Relaxed structures from a DFT study of a Ge dangling bond (backed by two Ge and one O) near the interface of HfO2 on Ge(001)

They can include metastable forms and reference structures, such as a clean host or a free molecule. Learned potentials proposed many of the starting structures, and made any amorphous part.

A reaction's end (Ge88H5Hf37O86, net moment 1 μB), relaxed in HSE06:
216
Lattice="11.3521 0 0 0 11.3521 0 -0.0988 -0.4446 27.7928" pbc="T T T"
Ge 11.07 8.771 0.275
Ge 0.443 2.476 0.503
Ge 8.192 5.534 0.542
Ge 5.922 7.979 0.501
Ge 8.754 0.017 0.627
Ge 2.723 0.058 0.619
Ge 5.141 3.231 0.693
Ge 3.334 4.991 0.705
Ge 9.85 7.029 1.679
Ge 7.119 9.817 1.724
Ge 4.25 6.909 1.931
Ge 1.321 9.872 1.894
Ge 4.235 1.378 1.978
Ge 10.119 1.407 2.029
Ge 1.509 4.086 2.013
Ge 6.973 4.099 2.048
Ge 11.309 5.608 3.169
Ge 2.792 8.409 3.236
Ge 8.513 8.428 3.246
Ge 5.697 11.22 3.221
Ge 8.534 2.743 3.35
Ge 2.819 2.668 3.498
Ge 5.67 5.602 3.458
Ge 0.025 11.243 3.458
Ge 7.112 1.259 4.7
Ge 9.934 4.222 4.72
Ge 1.385 6.976 4.659
Ge 4.248 9.831 4.675
Ge 4.251 4.142 4.818
Ge 7.11 7.052 4.771
Ge 9.902 9.801 4.755
Ge 1.423 1.287 4.901
Ge 5.707 2.697 6.144
Ge 2.797 5.585 6.134
Ge -0.006 8.377 6.126
Ge 11.325 2.776 6.187
Ge 8.523 5.622 6.17
Ge 5.655 8.446 6.157
Ge 2.879 11.209 6.212
Ge 8.498 11.235 6.159
Ge 4.301 1.31 7.603
Ge 9.898 1.326 7.579
Ge 1.419 4.187 7.593
Ge 7.101 4.152 7.552
Ge 4.211 7.004 7.552
Ge 9.947 7.007 7.609
Ge 1.407 9.782 7.565
Ge 7.087 9.847 7.591
Ge 5.639 5.566 8.94
Ge -0.014 -0.125 8.952
Ge 5.698 -0.106 9.03
Ge 2.857 2.753 8.981
Ge 8.514 2.771 9.003
Ge 0.007 5.585 9.021
Ge 2.797 8.383 9.01
Ge 8.534 8.458 9.007
Ge 1.409 1.302 10.329
Ge 7.071 7.001 10.317
Ge 7.116 1.342 10.42
Ge 4.238 4.192 10.438
Ge 9.973 4.151 10.432
Ge 4.228 9.813 10.381
Ge 1.369 7.011 10.484
Ge 9.957 9.864 10.482
Ge 8.539 5.665 11.727
Ge 2.802 -0.098 11.751
Ge 0.037 2.66 11.816
Ge 5.676 2.743 11.813
Ge 5.634 8.362 11.752
Ge 8.586 0.012 11.876
Ge 2.748 5.553 11.881
Ge 0.004 8.449 11.972
Ge 7.279 4.089 13.093
Ge 7.055 9.895 13.055
Ge 4.158 1.354 13.166
Ge 4.204 6.962 13.235
Ge 1.326 4.121 13.304
Ge 9.893 6.989 13.344
Ge 1.478 9.917 13.34
Ge 10.044 1.33 13.42
Ge 5.916 5.63 14.296
Ge 5.512 -0.191 14.423
Ge 10.802 5.072 14.525
Ge 8.189 8.353 14.534
Ge 9.091 3.284 14.569
Ge 3.192 8.726 14.62
Ge 2.612 2.524 14.685
O 6.773 7.211 14.686
Ge 0.261 0.067 14.916
O 4.385 9.994 15.213
H 6.331 0.467 15.549
O 1.467 1.329 15.516
O 5.881 5.186 16.002
H 11.251 5.316 15.954
O 3.511 2.827 16.126
O 2.602 8.437 16.214
O 7.984 8.81 16.233
O 8.627 3.026 16.251
O 10.887 10.765 16.344
O 3.019 5.607 16.362
O 8.47 5.94 16.668
Hf 6.575 7.112 16.846
O 0.05 7.878 16.99
O 4.954 8.058 17.178
O 4.312 0.546 17.345
Hf 1.844 6.883 17.416
O 8.097 0.495 17.515
O 5.758 3.015 17.505
Hf 7.463 4.177 17.462
Hf 4.027 9.804 17.545
O 2.081 10.639 17.5
Hf 3.965 4.367 17.56
Hf 2.41 1.29 17.723
O 0.264 5.62 17.901
Hf 6.202 1.091 17.969
Hf 0.261 9.679 18.033
O 2.186 3.311 18.117
Hf 9.838 6.688 18.149
Hf 8.17 9.816 18.148
O 6.095 10.288 18.134
O 5.834 5.615 18.352
O 7.567 7.72 18.519
O 0.47 1.204 18.583
Hf 9.715 1.537 18.553
O 9.842 8.608 18.707
O 2.788 5.65 18.899
O 1.878 8.301 18.881
O 9.843 10.886 18.948
O 8.012 2.72 18.963
O 10.438 3.481 18.953
O 8.31 5.258 18.958
Hf 0.89 4.26 19.291
O 3.949 9.873 19.565
O 2.86 1.111 19.765
O 5.725 0.957 19.863
O 4.234 3.749 19.869
Hf 6.772 6.448 19.919
O 0.703 10.225 20.003
O 7.687 10.19 20.109
O 10.238 6.14 20.155
Hf 9.057 4.036 20.454
O 5.942 8.162 20.521
O 10.012 1.458 20.624
Hf 5.707 10.241 20.597
Hf 0.965 0.846 20.654
Hf 2.41 9.103 20.736
O 1.23 2.87 20.832
Hf 3.397 5.427 20.849
Hf 4.404 2.077 20.901
O 1.242 5.439 21.018
Hf 9.458 10.442 21.028
O 7.836 5.446 21.324
O 3.323 7.348 21.354
O 5.357 5.786 21.463
O 9.453 8.596 21.848
O 10.45 3.973 21.919
Hf 10.987 6.728 21.921
O 4.149 9.553 22.038
O 1.988 10.838 22.032
O 8.058 3.052 22.067
O 0.84 8.348 22.095
O 5.388 0.331 22.23
O 10.908 -0.089 22.3
O 8.33 0.185 22.374
Hf 5.143 7.764 22.394
O 3.207 1.752 22.493
O 5.34 3.153 22.484
O 3.048 4.385 22.532
Hf 1.024 3.904 22.63
Hf 9.667 1.904 22.735
O 6.717 9.263 22.71
Hf 6.754 4.525 22.756
Hf 3.62 -0.127 23.314
O 0.332 2.087 23.413
O 9.569 6.516 23.374
O 6.767 6.706 23.359
Hf 0.595 9.908 23.435
O 0.67 5.727 23.546
Hf 8.348 8.264 23.619
Hf 6.763 -0.137 23.764
Hf 3.876 3.202 23.972
O 4.651 7.536 24.34
O 10.158 9.238 24.294
O 2.43 9.816 24.339
O 9.568 3.467 24.437
O 9.22 1.055 24.601
O 4.99 10.464 24.633
O 6.656 1.688 24.748
O 1.891 3.696 24.661
O 7.401 4.561 24.726
H 0.293 8.041 24.691
O 4.901 4.749 24.755
O 3.099 1.392 24.919
H 1.025 8.087 24.878
O 7.88 9.936 24.922
O 0.257 -0.121 25.114
Hf 9.399 5.441 25.065
Hf 1.133 1.736 25.242
Hf 6.101 6.334 25.284
O 8.125 7.031 25.45
Hf 1.499 5.705 25.489
Hf 8.203 2.547 25.595
Hf 3.748 8.897 25.603
Hf 9.64 10.714 25.561
O 2.432 7.395 25.889
O 11.025 5.842 26.167
O 11.234 2.488 26.679
O 5.334 7.865 26.654
O 8.47 0.614 26.991
O 8.643 4.155 26.953
O 2.517 4.777 26.955
H 5.49 2.388 27.067
O 3.453 9.989 27.265
O 9.849 9.764 27.53
O 1.581 0.867 27.611
O 6.726 6.07 27.634

A reaction's end (Ge88H5Hf37O86, net moment 1 μB), relaxed in HSE06:
216
Lattice="11.3521 0 0 0 11.3521 0 -0.0988 -0.4446 27.7928" pbc="T T T"
Ge 0.448 2.508 0.484
Ge 8.181 5.553 0.513
Ge 5.928 7.996 0.488
Ge 10.997 8.881 0.497
Ge 2.724 0.09 0.596
Ge 8.758 0.082 0.657
Ge 5.166 3.284 0.666
Ge 3.387 5.067 0.665
Ge 9.808 7.068 1.704
Ge 7.122 9.85 1.719
Ge 4.251 1.42 1.943
Ge 1.538 4.147 1.944
Ge 1.336 9.946 1.944
Ge 4.27 6.949 1.958
Ge 10.136 1.474 2.051
Ge 6.981 4.139 2.058
Ge 11.311 5.629 3.136
Ge 5.692 11.252 3.205
Ge 2.79 8.441 3.259
Ge 8.486 8.454 3.267
Ge 8.543 2.791 3.374
Ge 0.024 -0.054 3.49
Ge 2.815 2.711 3.452
Ge 5.678 5.636 3.478
Ge 7.112 1.286 4.698
Ge 9.959 4.272 4.73
Ge 1.373 6.993 4.659
Ge 4.252 9.874 4.679
Ge 4.244 4.162 4.811
Ge 7.106 7.085 4.799
Ge 9.894 9.83 4.762
Ge 1.431 1.345 4.9
Ge 5.699 2.713 6.141
Ge 2.784 5.599 6.132
Ge -0.02 8.39 6.127
Ge 8.485 -0.097 6.167
Ge 11.317 2.8 6.196
Ge 8.519 5.642 6.179
Ge 5.637 8.469 6.166
Ge 2.869 11.24 6.207
Ge 4.293 1.329 7.609
Ge 9.895 1.341 7.584
Ge 1.412 4.204 7.606
Ge 7.094 4.166 7.554
Ge 4.2 7.016 7.554
Ge 9.934 7.027 7.624
Ge 1.398 9.802 7.559
Ge 7.079 9.859 7.602
Ge 5.614 5.561 8.941
Ge 5.685 -0.095 9.035
Ge 11.311 -0.134 8.954
Ge 2.842 2.759 8.991
Ge 8.498 2.775 9.002
Ge -0.011 5.595 9.03
Ge 2.776 8.389 9.003
Ge 8.51 8.459 9.026
Ge 1.387 1.301 10.327
Ge 7.049 6.987 10.332
Ge 7.106 1.347 10.43
Ge 9.953 4.155 10.438
Ge 4.215 9.812 10.376
Ge 4.229 4.192 10.456
Ge 1.354 7.018 10.487
Ge 9.943 9.864 10.499
Ge 2.782 -0.106 11.74
Ge 0.012 2.656 11.816
Ge 5.667 2.737 11.833
Ge 8.511 5.644 11.754
Ge 5.605 8.351 11.755
Ge 8.559 0.001 11.886
Ge 2.718 5.545 11.88
Ge -0.023 8.433 11.978
Ge 7.268 4.064 13.148
Ge 7.03 9.877 13.065
Ge 4.143 1.334 13.164
Ge 4.17 6.95 13.238
Ge 1.303 4.115 13.309
Ge 1.464 9.902 13.325
Ge 10.02 1.324 13.421
Ge 9.877 6.972 13.361
Ge 5.876 5.616 14.308
Ge 5.473 -0.225 14.428
Ge 10.787 5.058 14.542
Ge 8.165 8.332 14.541
Ge 9.095 3.258 14.631
Ge 3.152 8.704 14.627
Ge 2.6 2.511 14.667
O 6.743 7.193 14.716
Ge 0.249 0.053 14.881
O 4.357 9.956 15.238
O 1.464 1.306 15.515
H 6.294 0.436 15.556
O 5.817 5.181 16.027
H 11.237 5.319 15.966
O 3.486 2.817 16.13
O 2.554 8.436 16.235
O 8.696 2.988 16.348
O 7.973 8.784 16.254
O 10.884 10.741 16.309
O 2.96 5.613 16.365
O 8.428 5.912 16.696
Hf 6.549 7.093 16.857
O -0.032 7.888 17.04
O 4.925 8.035 17.216
O 4.284 0.499 17.306
Hf 1.795 6.883 17.432
O 8.034 0.487 17.494
O 5.755 3.001 17.506
Hf 7.465 4.164 17.484
Hf 3.95 4.385 17.538
Hf 3.971 9.773 17.549
O 2.045 10.633 17.55
Hf 2.388 1.301 17.661
Hf 6.151 1.066 17.922
O 0.221 5.635 17.947
Hf 0.213 9.695 18.022
O 2.179 3.316 18.112
Hf 8.141 9.805 18.144
Hf 9.792 6.713 18.206
O 6.075 10.252 18.213
O 5.817 5.6 18.373
O 0.469 1.211 18.55
Hf 9.689 1.557 18.498
O 7.577 7.693 18.53
O 9.836 10.893 18.799
O 2.773 5.665 18.894
O 1.839 8.316 18.898
O 9.825 8.617 18.862
O 8.021 2.718 19.004
O 10.432 3.465 18.987
O 8.294 5.247 18.986
Hf 0.881 4.253 19.285
O 3.929 9.868 19.571
O 2.86 1.122 19.717
O 5.721 0.958 19.831
O 4.222 3.769 19.852
Hf 6.757 6.425 19.935
O 0.532 10.203 20.064
O 7.75 10.176 20.126
O 10.203 6.132 20.203
Hf 9.038 4.024 20.477
O 5.953 8.153 20.53
Hf 5.737 10.226 20.542
Hf 0.981 0.852 20.6
O 10.069 1.34 20.585
Hf 2.405 9.088 20.737
Hf 4.407 2.086 20.841
O 1.239 2.86 20.827
Hf 3.383 5.435 20.844
Hf 9.606 10.384 20.913
O 1.229 5.429 21.009
O 3.335 7.357 21.336
O 7.813 5.425 21.351
O 5.344 5.783 21.486
O 10.448 3.88 21.921
Hf 10.978 6.757 21.937
O 9.557 8.579 21.914
O 4.179 9.549 22.032
O 2.02 10.842 21.966
O 8.06 3.016 22.071
O 0.905 8.328 22.142
O 5.448 0.309 22.205
O 8.388 0.15 22.326
O 10.908 -0.125 22.355
O 3.223 1.743 22.441
O 5.343 3.124 22.449
Hf 5.157 7.762 22.407
O 3.033 4.374 22.521
Hf 1.01 3.875 22.611
Hf 9.69 1.846 22.727
O 6.753 9.222 22.742
Hf 6.747 4.492 22.78
Hf 3.656 -0.113 23.238
O 0.363 2.06 23.423
O 9.559 6.437 23.369
O 6.761 6.719 23.387
Hf 0.618 9.902 23.434
O 0.676 5.72 23.514
Hf 8.398 8.208 23.642
Hf 6.885 -0.151 23.671
Hf 3.888 3.188 23.927
O 4.561 7.492 24.348
O 2.475 9.876 24.3
O 9.553 3.406 24.437
O 10.367 9.069 24.447
O 9.279 0.975 24.593
O 5.032 10.46 24.625
O 6.729 1.639 24.715
O 1.898 3.69 24.679
O 7.398 4.564 24.733
O 4.935 4.731 24.672
O 3.14 1.398 24.877
O 7.998 9.9 24.866
O 0.307 -0.142 25.132
Hf 9.369 5.369 25.073
Hf 1.164 1.702 25.253
Hf 6.102 6.311 25.292
Hf 1.471 5.634 25.415
O 8.141 7.007 25.457
Hf 3.889 9.048 25.519
Hf 8.259 2.436 25.632
Hf 9.725 10.642 25.585
O 2.156 7.6 25.703
O 11.062 5.68 26.137
H 1.461 8.101 26.146
O 11.237 2.49 26.644
O 5.302 7.879 26.636
O 8.645 4.142 26.942
O 2.695 5.069 26.894
H 0.064 7.957 26.94
O 8.511 0.628 26.969
H 5.54 2.449 27.043
O 3.368 9.968 27.211
O 1.592 0.897 27.567
O 6.697 6.068 27.58
O 9.857 9.83 27.583
